Relaxed point defects in Cu2ZnGeTe4 (I-4)

Each is one defect in a periodic cell, named by the atoms that it adds and removes. Nearby atoms may have rearranged, and its site needn't be the most stable one. Unless it was free, the lattice is the bulk crystal's, which may come from another functional.

One interstitial H atom (Cu12Ge6HTe24Zn6, charge +1), loosely relaxed in r2SCAN:
49
Lattice="3.011 -9.0331 -5.9976 3.011 9.0331 -5.9976 9.0331 -3.011 5.9976" pbc="T T T"
Cu 6.046 -3.024 -8.97
Ge 9.127 -0.062 -8.898
Cu 5.946 3.078 -8.926
Te 4.488 -4.432 -7.481
Te 7.525 -1.572 -7.455
Te 4.5 1.565 -7.461
Zn 6.114 -5.935 -6.106
Cu 3.011 -2.982 -5.996
Cu 9.047 -3.005 -5.994
Zn 6.022 0.013 -5.98
Zn 5.978 6.018 -5.98
Zn 12.02 0.031 -5.944
H 3.87 -8.585 -5.295
Te 7.605 -4.489 -4.498
Te 13.59 -4.544 -4.474
Te 4.456 -1.508 -4.51
Te 10.465 -1.507 -4.499
Te 7.595 1.521 -4.51
Te 4.442 4.496 -4.497
Te 4.642 -7.331 -4.309
Cu 9.046 -6.012 -2.992
Ge 6.024 -2.992 -2.997
Ge 12.038 -2.994 -2.997
Cu 3.015 0.023 -3.02
Cu 9.026 0.007 -2.988
Ge 6.04 3.019 -3.003
Ge 12.016 3 -3.023
Te 10.466 -10.518 -1.534
Te 7.54 -7.428 -1.454
Te 10.544 -4.562 -1.486
Te 4.517 -4.546 -1.468
Te 1.511 -1.461 -1.539
Te 7.515 -1.427 -1.48
Te 4.539 1.435 -1.504
Te 10.542 1.442 -1.484
Te 7.523 4.593 -1.483
Cu 11.72 5.768 -0.31
Cu 6.01 -6.008 0.003
Zn 9.019 -3.004 -0.014
Cu 6.029 0.011 0.006
Cu 12.04 0.01 -0.001
Zn 9.016 2.999 -0.015
Te 10.602 -7.492 1.478
Te 7.453 -4.513 1.477
Te 4.576 -1.497 1.456
Te 10.596 -1.497 1.468
Te 7.458 1.504 1.488
Cu 6.006 -3.013 2.978
Ge 9.049 0.009 2.968

One interstitial H atom (Cu12Ge6HTe24Zn6, charge -1), loosely relaxed in r2SCAN:
49
Lattice="3.011 -9.0331 -5.9976 3.011 9.0331 -5.9976 9.0331 -3.011 5.9976" pbc="T T T"
Cu 6.046 -2.989 -8.951
Te 7.567 -1.553 -7.471
Te 4.559 1.541 -7.524
Te 4.562 -4.368 -7.36
Cu 14.946 -2.984 -6.058
Zn 6.008 -6.028 -5.959
Cu 9.056 -3.015 -5.982
Zn 6.03 -0.01 -5.989
Cu 3.05 2.924 -6.029
Cu 9.021 3 -5.982
Zn 5.981 6.004 -5.975
Cu 2.98 -2.979 -5.925
Te 4.424 -7.578 -4.543
Te 7.589 -4.502 -4.486
Te 13.605 -4.531 -4.511
Te 4.452 -1.501 -4.466
Te 10.49 -1.518 -4.494
Te 7.584 1.502 -4.484
Te 4.433 4.463 -4.489
Ge 6.03 -9.01 -2.998
Cu 3.035 -6.025 -3.038
Ge 6.014 -3.021 -2.978
Ge 12.052 -3.035 -3.005
Cu 9.046 -0.017 -2.97
Ge 6.021 3.006 -2.97
Ge 12.04 2.974 -3
Cu 8.989 -6.012 -2.95
Cu 2.987 -0.049 -2.93
Te 10.675 -10.471 -1.625
Te 4.503 -4.592 -1.476
Te 10.538 -4.589 -1.472
Te 7.51 -1.449 -1.466
Te 4.485 1.447 -1.471
Te 10.544 1.43 -1.456
Te 7.529 4.629 -1.524
Te 7.521 -7.482 -1.44
Te 1.451 -1.468 -1.446
Zn 9.099 -9.166 -0.094
Zn 8.995 -3.05 0.007
Cu 5.978 -0.022 -0.012
Zn 8.956 3.028 -0.007
Te 10.662 -1.623 1.437
Te 7.341 1.553 1.45
Te 10.569 -7.555 1.467
Te 7.438 -4.542 1.519
Te 4.556 -1.512 1.493
H 10.401 1.395 1.591
Ge 9.505 0.486 2.528
Cu 6.087 -2.937 3.036

One interstitial Na atom (Cu12Ge6NaTe24Zn6, charge -1), relaxed in r2SCAN:
49
Lattice="3.011 -9.0331 -5.9976 3.011 9.0331 -5.9976 9.0331 -3.011 5.9976" pbc="T T T"
Cu 6.145 -2.954 -8.949
Te 4.611 1.59 -7.554
Te 7.581 -1.525 -7.463
Te 4.621 -4.382 -7.409
Cu 3.099 2.964 -6.091
Zn 6.087 -5.976 -5.993
Cu 3.069 -2.959 -5.992
Cu 9.058 -2.98 -5.978
Zn 6.037 0.022 -6.001
Zn 11.998 -0.015 -5.976
Cu 3.032 9.013 -5.985
Te 4.486 -7.517 -4.562
Te 4.528 4.538 -4.558
Te 7.662 -4.509 -4.491
Te 13.635 -4.51 -4.496
Te 4.472 -1.462 -4.496
Te 10.436 -1.479 -4.453
Te 7.621 1.519 -4.526
Cu 3.065 -5.985 -3.082
Ge 6.057 -9 -3.019
Cu 9.073 -5.999 -2.99
Ge 6.063 -2.987 -3.041
Ge 12.057 -2.993 -2.992
Cu 3.027 0.005 -3
Cu 8.995 0.016 -2.964
Ge 6.023 2.986 -2.998
Te 7.495 4.684 -1.577
Te 7.566 -7.433 -1.499
Te 4.544 -4.564 -1.532
Te 10.583 -4.592 -1.499
Te 1.503 -1.417 -1.516
Te 7.519 -1.431 -1.465
Te 4.481 1.448 -1.51
Te 10.53 1.476 -1.525
Te 10.342 -10.787 -1.368
Zn 3.052 -2.967 -0.077
Zn 9.083 -3.01 -0.055
Zn 8.93 3.145 -0.109
Cu 6.04 -6.011 -0.035
Cu 6.02 0.055 -0.042
Te 10.626 -7.513 1.426
Te 7.495 -4.517 1.435
Te 10.669 -1.582 1.428
Te 4.596 -1.466 1.427
Te 7.416 1.582 1.424
Na 10.512 1.482 1.542
Cu 6.012 -3.021 2.874
Ge 9.066 -6.014 2.953
Ge 8.913 -0.142 3.145

One interstitial Na atom (Cu12Ge6NaTe24Zn6, atomic moments summing to 0.7 μB), relaxed in r2SCAN:
49
Lattice="3.011 -9.0331 -5.9976 3.011 9.0331 -5.9976 9.0331 -3.011 5.9976" pbc="T T T"
Cu 6.142 -2.946 -8.955
Te 7.583 -1.518 -7.463
Te 4.587 1.568 -7.543
Te 4.577 -4.412 -7.433
Cu 3.092 2.971 -6.097
Zn 6.072 -5.992 -6.005
Cu 3.051 -2.977 -5.994
Cu 9.043 -2.99 -5.982
Zn 6.034 0.016 -5.998
Zn 12.008 0.007 -5.975
Te 4.535 4.527 -4.558
Te 4.49 -7.516 -4.539
Te 7.631 -4.504 -4.504
Te 13.62 -4.489 -4.513
Te 4.476 -1.487 -4.509
Te 10.458 -1.503 -4.478
Te 7.615 1.526 -4.533
Ge 6.056 -9.003 -3.013
Cu 3.052 -5.992 -3.049
Cu 9.056 -5.998 -2.997
Ge 6.053 -2.994 -3.03
Ge 12.049 -3.001 -2.989
Cu 3.038 0 -3.007
Cu 9.004 0.002 -2.997
Ge 6.026 2.98 -3.013
Te 7.468 4.656 -1.57
Te 7.552 -7.436 -1.494
Te 4.546 -4.561 -1.519
Te 10.575 -4.589 -1.495
Te 1.513 -1.415 -1.502
Te 7.522 -1.432 -1.479
Te 4.507 1.448 -1.509
Te 10.536 1.477 -1.546
Te 10.412 -10.725 -1.384
Zn 3.066 -2.962 -0.063
Zn 8.935 3.134 -0.124
Cu 6.041 -6.002 -0.025
Zn 9.064 -3.007 -0.05
Cu 0.036 -0.004 0.014
Cu 6.032 0.041 -0.032
Te 10.653 -1.564 1.441
Te 7.432 1.558 1.446
Te 10.62 -7.509 1.45
Te 7.489 -4.511 1.454
Te 4.603 -1.462 1.451
Na 10.544 1.511 1.503
Cu 6.019 -3.013 2.927
Ge 9.072 -5.997 2.961
Ge 8.937 -0.121 3.106

One interstitial Na atom (Cu32Ge16NaTe64Zn16, charge +1), relaxed in r2SCAN:
129
Lattice="0 -12.0442 -11.9952 -12.0442 0 -11.9952 12.0442 0 -11.9952" pbc="T T T"
Te -1.521 -10.478 -31.476
Zn 0.004 -12.037 -30.002
Cu 3 -9.019 -29.981
Te -4.456 -10.539 -28.517
Te 1.58 -10.537 -28.51
Te -1.573 -7.536 -28.515
Ge 0.025 -9.016 -27.019
Ge 6.021 -9.034 -26.987
Te -1.424 -10.669 -25.538
Te -7.529 -10.617 -25.478
Te 4.525 -10.602 -25.474
Te -4.527 -7.478 -25.537
Te 1.5 -7.463 -25.473
Te -1.495 -4.578 -25.481
Zn -2.926 -9.148 -24.137
Cu 6.02 -12.042 -23.989
Zn 3.015 -9.033 -23.994
Cu -0.001 -6.023 -23.999
Te -10.621 -10.554 -22.505
Te -4.569 -10.6 -22.521
Te 1.449 -10.546 -22.505
Te 7.462 -10.546 -22.507
Na -4.544 -7.575 -22.504
Te -7.549 -7.525 -22.507
Te -1.434 -7.524 -22.51
Te 4.583 -7.523 -22.508
Te -4.577 -4.491 -22.496
Te 1.436 -4.526 -22.51
Te -1.444 -1.507 -22.507
Cu 0 -9.041 -21.004
Cu 6.022 -9.036 -21.001
Cu 12.036 -9.034 -20.998
Ge 3.011 -6.024 -21.001
Cu 0.026 -2.991 -21.004
Cu -6.109 -9.12 -20.948
Ge -2.916 -5.921 -20.897
Te -1.51 -10.471 -19.472
Te 4.505 -10.475 -19.482
Te -10.541 -7.591 -19.475
Te 1.51 -7.594 -19.489
Te 7.536 -7.593 -19.484
Te 4.505 -4.457 -19.482
Te -7.54 -4.438 -19.468
Te -4.511 -1.569 -19.479
Te 1.528 -1.562 -19.478
Te -7.563 -10.509 -19.434
Te -4.502 -7.571 -19.443
Te -1.443 -4.382 -19.404
Cu -3.01 -9.042 -17.983
Cu 3.002 -9.039 -18.004
Cu 9.029 -9.035 -18.001
Zn -6.048 -6.008 -17.971
Zn 0.03 -6.046 -17.965
Zn 6.023 -6.026 -18.009
Cu -3.024 -2.991 -17.969
Cu 3.02 -3.012 -17.996
Zn 6.042 -0.016 -17.98
Te -4.451 -10.535 -16.501
Te 1.569 -10.536 -16.513
Te -7.601 -7.534 -16.5
Te -1.574 -7.535 -16.504
Te 4.441 -7.535 -16.527
Te -10.477 -4.512 -16.508
Te -4.457 -4.51 -16.502
Te 1.584 -4.507 -16.503
Te 7.592 -4.514 -16.521
Te -7.6 -1.509 -16.51
Te -1.556 -1.507 -16.509
Te 4.458 -1.516 -16.508
Ge 5.987 -9.063 -15.03
Ge -0.005 -9.045 -15.002
Cu -9.037 -6.018 -14.997
Cu -3.015 -6.025 -14.996
Cu 3.007 -6.04 -15.009
Cu 9.052 -6.004 -15.023
Ge -6.034 -3.01 -15
Ge 0.001 -3.018 -14.99
Ge 6.037 -3.006 -15.007
Cu -3.027 -0.016 -15.022
Cu 3.021 -0.002 -15.001
Te -1.499 -10.604 -13.479
Te -4.529 -7.467 -13.478
Te 1.482 -7.467 -13.491
Te -7.518 -4.581 -13.481
Te -1.499 -4.584 -13.477
Te 4.493 -4.548 -13.511
Te -4.527 -1.451 -13.49
Te -10.556 -1.445 -13.484
Te 1.507 -1.45 -13.485
Te 7.514 -1.434 -13.481
Cu 5.95 -5.981 -12.062
Zn 2.965 -9.069 -12.035
Zn -3.014 -9.036 -12
Cu -6.023 -6.024 -11.997
Cu -0.007 -6.029 -11.995
Zn -9.043 -3.018 -12.01
Zn -3.019 -3.019 -12
Zn 3.005 -3.002 -11.979
Zn 9.041 -2.997 -12.024
Cu -6.041 -0.028 -12.015
Cu 0.031 -0.024 -11.979
Cu 12.036 -0.008 -12.001
Te -1.446 -7.526 -10.512
Te -4.585 -4.526 -10.513
Te 1.427 -4.522 -10.515
Te -7.47 -1.514 -10.517
Te -1.442 -1.505 -10.518
Te 4.577 -1.492 -10.509
Ge -3.013 -6.023 -9.002
Ge 2.979 -5.989 -8.966
Cu -6.024 -3.018 -9.007
Cu -0.006 -3.011 -9.003
Cu 6.009 -2.999 -8.997
Ge -9.035 -0.006 -9.013
Ge -2.986 -0.022 -8.974
Ge 3.008 -0.002 -8.992
Ge 9.03 -0.003 -9.004
Te -1.518 -4.454 -7.486
Te -4.51 -1.58 -7.484
Te 1.507 -1.571 -7.485
Zn -0.004 -6.015 -6.001
Cu -3.008 -3.013 -6.001
Cu 3 -3.005 -5.994
Zn -0.001 -0.006 -5.999
Zn 6.011 -0.007 -6.01
Te -1.576 -1.512 -4.516
Ge -0.001 -3.009 -3.009
Cu -3.008 -0.002 -3.004
Cu 2.999 -0.007 -3.01

One interstitial Cl atom (ClCu12Ge6Te24Zn6, charge -1), loosely relaxed in r2SCAN:
49
Lattice="3.011 -9.0331 -5.9976 3.011 9.0331 -5.9976 9.0331 -3.011 5.9976" pbc="T T T"
Cu 6.078 -0.019 -11.898
Cu 6.009 -3.002 -8.957
Ge 8.92 0.054 -8.957
Te 4.512 -4.437 -7.455
Te 4.491 1.596 -7.499
Te 7.476 -1.534 -7.434
Zn 6.021 -6.027 -6.021
Cu 9.052 -3.004 -6.042
Zn 5.934 0.014 -5.975
Cu 3.017 3.024 -5.995
Cu 9.012 2.967 -6.029
Zn 5.944 6.024 -6.011
Zn 12.02 0.054 -5.944
Te 7.607 -4.515 -4.571
Te 4.427 -7.463 -4.474
Te 13.612 -4.499 -4.485
Te 4.374 -1.501 -4.511
Te 10.462 -1.505 -4.524
Te 7.528 1.535 -4.546
Te 4.412 4.53 -4.504
Ge 6.009 -3.009 -3.098
Cu 9.011 0.043 -3.067
Cu 3.019 -5.98 -2.957
Cu 9.025 -5.939 -2.978
Ge 12.025 -2.999 -2.999
Ge 12.056 2.892 -2.964
Ge 5.989 3.026 -2.999
Cu 3.043 -0.007 -2.917
Te 7.485 -1.438 -1.672
Te 7.543 4.659 -1.585
Te 7.52 -7.46 -1.509
Te 4.536 -4.533 -1.473
Te 10.51 -4.521 -1.461
Te 1.448 -1.454 -1.489
Te 4.547 1.422 -1.435
Te 10.485 1.413 -1.45
Te 10.608 -10.537 -1.272
Cu 12.012 -5.999 -0.03
Zn 9.012 3.12 -0.043
Zn 8.998 -2.941 0.061
Cu 6.047 -0.006 0.078
Te 10.643 -7.532 1.499
Te 7.523 -4.75 1.507
Cl 7.427 -1.601 1.496
Te 10.741 -1.503 1.534
Te 4.335 -1.432 1.523
Te 7.471 1.672 1.492
Ge 9.03 -0.001 2.979
Cu 6.218 -2.963 3.054

One interstitial Cl atom (ClCu12Ge6Te24Zn6, charge +1), loosely relaxed in r2SCAN:
49
Lattice="3.011 -9.0331 -5.9976 3.011 9.0331 -5.9976 9.0331 -3.011 5.9976" pbc="T T T"
Cu 6.015 -3.067 -8.92
Ge 9.228 -0.186 -8.768
Cu 5.647 3.341 -8.688
Te 4.53 -4.521 -7.404
Te 7.501 -1.612 -7.401
Te 4.433 1.584 -7.331
Zn 6.243 -6.025 -6.093
Cu 3.033 -3.021 -5.991
Zn 6.033 0.025 -5.95
Cu 9.039 -3.022 -5.95
Zn 12.056 -0.032 -5.95
Te 5.278 -8.333 -5.007
Cl 3.213 -6.848 -4.548
Te 7.632 -4.546 -4.462
Te 4.472 -1.534 -4.518
Te 10.492 -1.529 -4.478
Te 7.665 1.514 -4.544
Te 4.474 4.551 -4.496
Te 13.646 -4.523 -4.445
Ge 6.126 3.056 -3.085
Cu 9.101 -6.047 -2.984
Ge 6.027 -3.025 -3.013
Ge 12.08 -2.991 -2.96
Cu 3.041 0.003 -3.027
Cu 9.054 0.003 -2.999
Ge 11.887 3.063 -3.023
Te 1.462 -1.492 -1.601
Te 4.682 1.447 -1.619
Te 10.482 -10.603 -1.532
Te 4.527 -4.577 -1.487
Te 10.585 -4.59 -1.481
Te 7.562 -1.474 -1.517
Te 10.495 1.466 -1.463
Te 7.531 4.62 -1.484
Te 7.607 -7.461 -1.447
Cu 6.049 -6.044 -0.052
Cu 11.912 5.874 -0.128
Zn 2.991 -3.005 -0.038
Zn 9.08 -3.008 -0.02
Cu 6.127 0.009 -0.05
Zn 9.04 3.063 0.029
Cu 11.98 0.083 0.079
Te 7.406 -4.467 1.407
Te 4.668 -1.527 1.423
Te 10.458 -7.365 1.49
Te 10.594 -1.484 1.51
Te 7.5 1.498 1.489
Cu 6.043 -3.046 2.985
Ge 9.037 -0.017 3.025

One interstitial Cl atom (ClCu12Ge6Te24Zn6, atomic moments summing to 2.3 μB), relaxed in r2SCAN:
49
Lattice="3.011 -9.0331 -5.9976 3.011 9.0331 -5.9976 9.0331 -3.011 5.9976" pbc="T T T"
Cu 6.051 -0.027 -11.884
Cu 6.035 -3.034 -8.939
Ge 8.867 0.077 -8.921
Te 4.524 1.603 -7.505
Te 4.563 -4.446 -7.419
Te 7.46 -1.549 -7.412
Zn 6.047 -6.036 -5.973
Cu 9.055 -3.002 -6.035
Zn 5.89 5.979 -5.981
Zn 5.939 0.02 -5.95
Zn 12.027 0.024 -5.931
Te 7.64 -4.526 -4.552
Te 7.568 1.535 -4.552
Te 4.397 -7.449 -4.48
Te 13.642 -4.534 -4.456
Te 4.373 -1.485 -4.499
Te 10.476 -1.525 -4.511
Te 4.4 4.458 -4.471
Ge 6 -3.019 -3.116
Cu 9.059 0.058 -3.077
Cu 3.003 -5.955 -2.973
Ge 12.054 -3.011 -2.985
Ge 12.041 2.94 -2.963
Ge 6.037 3.008 -2.971
Cu 8.996 -5.949 -2.942
Cu 3.033 -0.029 -2.899
Te 7.553 -1.465 -1.72
Te 7.573 4.71 -1.6
Te 7.517 -7.456 -1.485
Te 10.551 -4.565 -1.477
Te 4.513 -4.52 -1.48
Te 1.445 -1.451 -1.468
Te 4.554 1.386 -1.429
Te 10.503 1.42 -1.446
Te 10.553 -10.607 -1.276
Cu 5.988 -6.028 -0.053
Zn 9.032 3.156 -0.059
Cu 12.051 -6.011 -0.016
Zn 9.048 -2.962 0.036
Cu 12.044 -0.032 -0.004
Cu 6.127 -0.029 0.054
Cl 7.313 -1.505 1.44
Te 7.427 1.779 1.441
Te 10.618 -7.497 1.489
Te 7.511 -4.692 1.474
Te 10.745 -1.569 1.518
Te 4.239 -1.412 1.516
Cu 6.146 -2.901 2.944
Ge 9.018 0.012 2.989

One interstitial Ni atom (Cu12Ge6NiTe24Zn6, charge +2), loosely relaxed in r2SCAN:
49
Lattice="3.011 -9.0331 -5.9976 3.011 9.0331 -5.9976 9.0331 -3.011 5.9976" pbc="T T T"
Cu 6.005 -3.013 -8.996
Te 7.527 -1.57 -7.5
Te 4.514 1.611 -7.49
Te 4.544 -4.41 -7.416
Cu 3.007 -2.98 -5.976
Cu 9.048 -3.009 -6.032
Zn 6.012 0.009 -6.002
Zn 6.003 6.004 -5.978
Zn 6.037 -6.018 -5.944
Te 10.49 -1.506 -4.557
Te 4.453 -7.537 -4.512
Te 7.613 -4.474 -4.525
Te 13.63 -4.478 -4.518
Te 4.476 -1.515 -4.514
Te 7.594 1.514 -4.542
Te 4.43 4.492 -4.506
Cu 8.989 -0.048 -3.058
Ge 6.027 -9.038 -3.002
Cu 3.018 -6.019 -3.008
Cu 9.022 -5.965 -2.986
Ge 6.026 -3.022 -2.976
Ge 12.05 -2.977 -3.005
Cu 3.091 -0.033 -2.955
Ge 6.045 3.014 -3.003
Te 10.566 -10.59 -1.533
Te 7.538 -7.447 -1.514
Te 4.518 -4.591 -1.486
Te 10.576 -4.589 -1.52
Te 1.512 -1.431 -1.488
Te 7.522 -1.439 -1.487
Te 10.465 1.377 -1.52
Te 4.514 1.476 -1.495
Te 7.558 4.599 -1.502
Zn 9.055 -9.011 -0.015
Cu 6.034 -6.03 -0.022
Zn 9.016 -3.068 -0.035
Cu 5.971 -0.029 -0.042
Cu 11.979 -0.014 -0.006
Zn 9.015 3.033 0.047
Ni 9.7 0.681 0.93
Te 10.627 -7.52 1.469
Te 7.461 -4.549 1.473
Te 10.627 -1.618 1.464
Te 4.573 -1.514 1.472
Te 7.373 1.492 1.452
Ge 9.055 -6.029 3.003
Cu 6.043 -3.013 2.974
Ge 9.102 0.049 3.071
Cu 9.042 -2.997 5.973

One interstitial Ni atom (Cu12Ge6NiTe24Zn6, charge +4, atomic moments summing to 3.3 μB), loosely relaxed in r2SCAN:
49
Lattice="3.011 -9.0331 -5.9976 3.011 9.0331 -5.9976 9.0331 -3.011 5.9976" pbc="T T T"
Cu 5.907 -2.999 -8.983
Ge 9.036 -0.004 -8.991
Te 4.527 -4.565 -7.46
Te 7.488 -1.57 -7.498
Te 4.541 1.664 -7.462
Cu 8.988 -2.994 -6.016
Zn 6.006 0.018 -5.987
Cu 3.019 3.048 -5.968
Zn 6.04 6.022 -5.974
Zn 6.128 -6.128 -5.865
Te 4.467 -1.559 -4.551
Te 10.411 -1.438 -4.575
Te 4.411 -7.557 -4.489
Te 7.652 -4.516 -4.48
Te 13.549 -4.441 -4.486
Te 7.58 1.541 -4.528
Te 4.43 4.555 -4.479
Cu 3.015 -5.976 -3.017
Cu 9.18 -6.044 -2.995
Ni 12.051 -6.019 -2.972
Ge 6.029 -3.027 -2.994
Ge 12.025 -2.802 -3.007
Cu 3.039 -0.069 -3.022
Cu 9.017 0.046 -3.021
Ge 6.009 3.024 -3.003
Cu 9.012 5.986 -2.99
Te 10.489 -10.654 -1.457
Te 7.539 -7.424 -1.522
Te 4.527 -4.581 -1.484
Te 10.552 -4.454 -1.489
Te 1.526 -1.45 -1.484
Te 7.542 -1.424 -1.522
Te 4.516 1.422 -1.52
Te 10.56 1.43 -1.502
Te 7.483 4.593 -1.473
Cu 12.048 -6.019 -0.119
Zn 9.041 3.013 -0.083
Zn 9.031 -8.986 -0.011
Cu 6.03 -6.035 -0.025
Cu 0.032 0 -0.043
Cu 5.991 -0.036 -0.045
Zn 8.908 -2.945 0.114
Te 10.62 -7.492 1.442
Te 7.43 -4.563 1.513
Te 10.681 -1.56 1.453
Te 4.609 -1.491 1.502
Te 7.56 1.409 1.512
Ge 9.061 -6.022 3
Ge 9.081 -0.197 3.029

One interstitial Ni atom (Cu12Ge6NiTe24Zn6), loosely relaxed in r2SCAN:
49
Lattice="3.011 -9.0331 -5.9976 3.011 9.0331 -5.9976 9.0331 -3.011 5.9976" pbc="T T T"
Cu 5.998 -3.028 -8.978
Ge 8.998 0.024 -8.971
Te 4.466 -4.489 -7.511
Te 7.511 -1.58 -7.478
Te 4.528 1.57 -7.513
Zn 5.996 -6.024 -6.016
Cu 9.031 -3.021 -6.013
Zn 6.005 -0.004 -6.006
Zn 11.998 -0.027 -5.983
Cu 3.061 3.019 -6.021
Cu 9.039 3.005 -5.989
Cu 3.077 8.927 -5.965
Te 4.434 -7.536 -4.522
Te 7.572 -4.512 -4.534
Te 13.59 -4.537 -4.508
Te 4.445 -1.541 -4.537
Te 10.432 -1.528 -4.491
Te 7.579 1.507 -4.516
Te 4.456 4.523 -4.508
Cu 3.009 -6.009 -3.026
Cu 8.98 -5.978 -2.974
Ge 6.03 -3.006 -3.019
Ge 12.035 -3.01 -3.007
Cu 3.064 -0.021 -2.997
Cu 9.007 -0.006 -2.98
Ge 6.012 3.004 -3.007
Te 7.517 -7.462 -1.473
Te 4.545 -4.6 -1.513
Te 10.529 -4.561 -1.485
Te 1.536 -1.466 -1.506
Te 7.496 -1.435 -1.464
Te 4.522 1.442 -1.479
Te 10.557 1.426 -1.501
Te 7.509 4.612 -1.543
Te 10.518 -10.669 -1.379
Zn 9.06 3.049 -0.117
Cu 12.026 -6.034 -0.033
Zn 3.028 -3.068 -0.045
Zn 9.041 -2.979 0.011
Cu 6.059 0.052 0.041
Te 10.585 -7.532 1.456
Te 7.473 -4.521 1.479
Te 10.696 -1.531 1.453
Te 4.546 -1.448 1.479
Te 7.463 1.656 1.466
Ni 6.984 -0.682 2.341
Ge 9.076 -0.059 2.919
Ge 9.042 -6.034 2.981
Cu 6.03 -2.979 2.969

One interstitial Ni atom (Cu12Ge6NiTe24Zn6, charge +1, atomic moments summing to 0.9 μB), loosely relaxed in r2SCAN:
49
Lattice="3.011 -9.0331 -5.9976 3.011 9.0331 -5.9976 9.0331 -3.011 5.9976" pbc="T T T"
Cu 6.006 -3.022 -8.984
Ge 8.993 0.023 -8.957
Te 4.469 -4.476 -7.52
Te 7.514 -1.583 -7.475
Te 4.529 1.567 -7.51
Zn 6 -6.015 -6.01
Cu 9.036 -3.026 -6.015
Zn 6.006 -0.002 -6.003
Zn 11.986 -0.011 -5.956
Cu 3.066 3.021 -6.025
Cu 9.035 3.007 -5.995
Zn 6.025 5.953 -6.046
Cu 3.078 8.931 -5.957
Te 4.444 -7.53 -4.518
Te 7.563 -4.489 -4.529
Te 13.594 -4.525 -4.503
Te 4.442 -1.537 -4.546
Te 10.433 -1.533 -4.49
Te 7.59 1.502 -4.525
Te 4.458 4.513 -4.5
Cu 3.009 -6.011 -3.021
Cu 8.966 -5.965 -2.975
Ge 6.017 -2.992 -3.015
Ge 12.033 -3.006 -2.997
Cu 3.053 -0.031 -3.008
Cu 9.007 -0.004 -2.985
Ge 6.032 2.992 -3.013
Te 7.515 -7.459 -1.475
Te 4.545 -4.598 -1.515
Te 10.531 -4.566 -1.488
Te 1.526 -1.458 -1.509
Te 7.502 -1.428 -1.468
Te 4.507 1.439 -1.494
Te 10.562 1.419 -1.505
Te 7.516 4.595 -1.523
Te 10.522 -10.651 -1.387
Zn 9.089 3.036 -0.098
Cu 12.028 -6.037 -0.034
Zn 9.034 -2.993 0.006
Cu 6.034 0.053 0.031
Te 10.694 -1.537 1.435
Te 10.594 -7.529 1.462
Te 7.473 -4.527 1.477
Te 4.548 -1.463 1.491
Te 7.421 1.665 1.463
Ni 6.986 -0.663 2.309
Ge 9.107 -0.098 2.936
Ge 9.04 -6.038 2.982
Cu 6.04 -2.983 2.976

One interstitial N atom (Cu12Ge6NTe24Zn6, charge -3), loosely relaxed in r2SCAN:
49
Lattice="3.011 -9.0331 -5.9976 3.011 9.0331 -5.9976 9.0331 -3.011 5.9976" pbc="T T T"
Ge 8.919 0.005 -8.954
Cu 5.963 3.03 -8.99
Cu 5.953 -3.14 -8.839
Te 4.411 -4.665 -7.532
Te 4.503 1.592 -7.464
Te 7.46 -1.596 -7.441
Zn 6.026 -6.118 -6.088
Cu 3.091 -3.069 -6.058
Cu 9.12 -3.012 -6.078
Zn 5.832 5.923 -6.092
Zn 6.004 0.024 -5.964
Zn 11.963 -0.009 -5.932
Cu 3.154 8.899 -5.856
Te 7.6 -4.53 -4.624
Te 4.429 -7.493 -4.463
Te 4.433 -1.519 -4.511
Te 10.372 -1.477 -4.452
Te 7.647 1.469 -4.528
Te 4.345 4.534 -4.499
Te 13.719 -4.616 -4.445
Ge 12.001 2.996 -3.054
Cu 9.028 -5.929 -3.025
Ge 6.064 -3.026 -3.046
Ge 12.068 -3.024 -3.047
Ge 6.03 3.013 -2.98
Cu 3.11 0.019 -2.938
Cu 8.948 -0.013 -2.911
Te 7.683 4.839 -1.74
Te 1.479 -1.45 -1.572
Te 7.558 -7.466 -1.541
Te 4.506 -4.598 -1.496
Te 10.563 -4.589 -1.473
Te 10.503 1.464 -1.504
Te 7.487 -1.474 -1.409
Te 4.634 1.268 -1.321
Te 10.596 -10.677 -1.126
Zn 9.118 3.305 -0.216
Cu 6.057 -6.035 -0.018
Zn 9.14 -2.98 0.022
Cu 12 0.009 -0.006
Cu 6.217 -0.049 0.476
Te 7.484 -4.495 1.442
Te 4.243 -1.49 1.399
Te 7.595 1.916 1.365
Te 10.594 -7.51 1.461
Te 10.672 -1.516 1.545
N 7.053 -1.001 1.94
Ge 8.564 -0.269 2.723
Cu 6.273 -2.507 2.853

One interstitial N atom (Cu12Ge6NTe24Zn6, charge -1), loosely relaxed in r2SCAN:
49
Lattice="3.011 -9.0331 -5.9976 3.011 9.0331 -5.9976 9.0331 -3.011 5.9976" pbc="T T T"
Cu 6.005 -3.009 -9.011
Te 4.71 1.537 -7.674
Te 4.485 -4.407 -7.476
Te 7.553 -1.576 -7.519
Cu 3.257 2.911 -6.177
Zn 6.017 -5.958 -6.049
Cu 9.069 -3.001 -6.028
Zn 6.062 0 -6.013
Zn 12.027 -0.01 -5.983
Zn 5.987 6.025 -5.989
Cu 3.065 -2.954 -5.949
Te 4.504 -7.524 -4.583
Te 13.611 -4.52 -4.569
Te 7.528 -4.408 -4.523
Te 10.451 -1.495 -4.482
Te 4.462 -1.431 -4.463
Te 7.611 1.52 -4.494
Te 4.423 4.485 -4.536
Cu 3.131 -5.924 -3.125
Ge 6.029 -9.01 -3.015
Cu 8.845 -5.891 -2.958
Ge 12.075 -3.02 -3.044
Ge 6.06 -2.898 -2.961
Ge 6.017 3.023 -3.017
Ge 12.013 2.985 -2.963
Cu 3.004 0.022 -2.937
Cu 9.024 0.003 -2.923
Te 10.608 -4.662 -1.584
Te 10.543 -10.536 -1.487
Te 4.545 -4.518 -1.498
Te 1.482 -1.436 -1.482
Te 4.511 1.481 -1.488
Te 7.544 4.589 -1.523
Te 7.483 -7.442 -1.449
Te 10.569 1.392 -1.396
Te 7.576 -1.423 -1.347
Cu 6.013 -5.967 0.032
Zn 9.164 -3.146 -0.045
Cu 5.978 0.034 0.008
Zn 8.974 2.972 0.02
Te 10.896 -1.716 1.202
N 9.454 -0.321 1.362
Te 10.583 -7.471 1.464
Te 7.494 -4.499 1.505
Te 4.57 -1.489 1.475
Te 7.195 1.717 1.47
Ge 8.81 0.261 2.917
Cu 6.041 -2.967 2.996
Cu 9.024 -2.993 5.979
